Relaxed structures: Im-3m Fe(100) on I-42m Cu2ZnGeSe4(001)

4 cells of Fe(100) on 1 of Cu2ZnGeSe4(001), with [010] along [100]; the film is strained by −2.6% and −2.6% in the plane and +2.9% along its normal. The learned potential PET-MAD placed the film on the substrate, for up to three pairs of terminations. DFT then relaxed up to 6 Å on each side of the interface, with the rest of the substrate held and the rest of the film rigid, and the same atoms of each slab alone.

The interface (Cu8Fe36Ge4Se16Zn4), relaxed in r2SCAN+rVV10:
68
Lattice="5.5615 0 0 0 5.5615 0 0 0 46.08" pbc="T T F"
Cu 2.776 0.016 6.561
Se 4.402 1.509 6.75
Se 1.171 4.062 6.75
Zn 2.779 2.779 8.162
Ge 5.56 5.56 8.222
Se 1.375 1.36 9.659
Se 4.185 4.201 9.659
Cu 2.781 0 11.001
Cu 0 2.781 11.001
Se 4.144 1.417 12.346
Se 1.417 4.144 12.346
Zn 0 0 13.785
Ge 2.781 2.781 13.785
Se 1.417 1.417 15.224
Se 4.144 4.144 15.224
Cu 2.781 0 16.569
Cu 0 2.781 16.569
Se 4.198 1.363 17.914
Se 1.363 4.198 17.914
Ge 0 0 19.353
Zn 2.781 2.781 19.353
Se 1.363 1.363 20.792
Se 4.198 4.198 20.792
Cu 0.054 2.875 22.11
Cu 2.692 5.503 22.244
Se 4.142 1.527 23.392
Se 1.685 3.738 23.573
Zn 0.241 5.509 23.832
Se 4.181 4.565 25.699
Ge 4.146 2.218 25.84
Cu 1.425 3.062 25.985
Se 1.381 0.513 26.409
Fe 2.817 4.474 27.748
Fe 5.522 4.455 27.74
Fe 5.533 1.817 27.848
Fe 2.794 1.826 27.86
Fe 1.384 0.341 29.299
Fe 4.167 0.334 29.322
Fe 1.386 3.139 29.32
Fe 4.17 3.123 29.344
Fe 2.773 1.73 30.782
Fe 5.56 1.729 30.783
Fe 0 4.52 30.781
Fe 2.773 4.522 30.78
Fe 1.385 0.346 32.268
Fe 4.166 0.344 32.268
Fe 1.386 3.129 32.267
Fe 4.166 3.127 32.271
Fe 2.775 1.738 33.743
Fe 5.556 1.738 33.743
Fe 2.775 4.518 33.743
Fe 5.556 4.518 33.743
Fe 1.385 0.347 35.212
Fe 4.166 0.347 35.212
Fe 1.385 3.128 35.212
Fe 4.166 3.128 35.212
Fe 2.775 1.738 36.68
Fe 5.556 1.738 36.68
Fe 2.775 4.518 36.68
Fe 5.556 4.518 36.68
Fe 1.385 0.347 38.148
Fe 4.166 0.347 38.148
Fe 1.385 3.128 38.148
Fe 4.166 3.128 38.148
Fe 2.775 1.738 39.616
Fe 5.556 1.738 39.616
Fe 2.775 4.518 39.616
Fe 5.556 4.518 39.616

The strained slab of Im-3m Fe(100) alone (Fe36), relaxed in r2SCAN+rVV10:
36
Lattice="5.5615 0 0 0 5.5615 0 0 0 25.6" pbc="T T F"
Fe 2.761 1.765 6.912
Fe 5.542 1.765 6.912
Fe 2.761 4.546 6.912
Fe 5.542 4.546 6.912
Fe 1.37 0.375 8.35
Fe 4.151 0.375 8.35
Fe 1.37 3.156 8.35
Fe 4.151 3.156 8.35
Fe 2.761 1.766 9.843
Fe 5.542 1.766 9.843
Fe 2.761 4.546 9.843
Fe 5.542 4.546 9.843
Fe 1.371 0.375 11.322
Fe 4.151 0.375 11.322
Fe 1.371 3.156 11.322
Fe 4.151 3.156 11.322
Fe 2.761 1.766 12.8
Fe 5.542 1.766 12.8
Fe 2.761 4.546 12.8
Fe 5.542 4.546 12.8
Fe 1.371 0.375 14.268
Fe 4.151 0.375 14.268
Fe 1.371 3.156 14.268
Fe 4.151 3.156 14.268
Fe 2.761 1.766 15.737
Fe 5.542 1.766 15.737
Fe 2.761 4.546 15.737
Fe 5.542 4.546 15.737
Fe 1.371 0.375 17.205
Fe 4.151 0.375 17.205
Fe 1.371 3.156 17.205
Fe 4.151 3.156 17.205
Fe 2.761 1.766 18.673
Fe 5.542 1.766 18.673
Fe 2.761 4.546 18.673
Fe 5.542 4.546 18.673
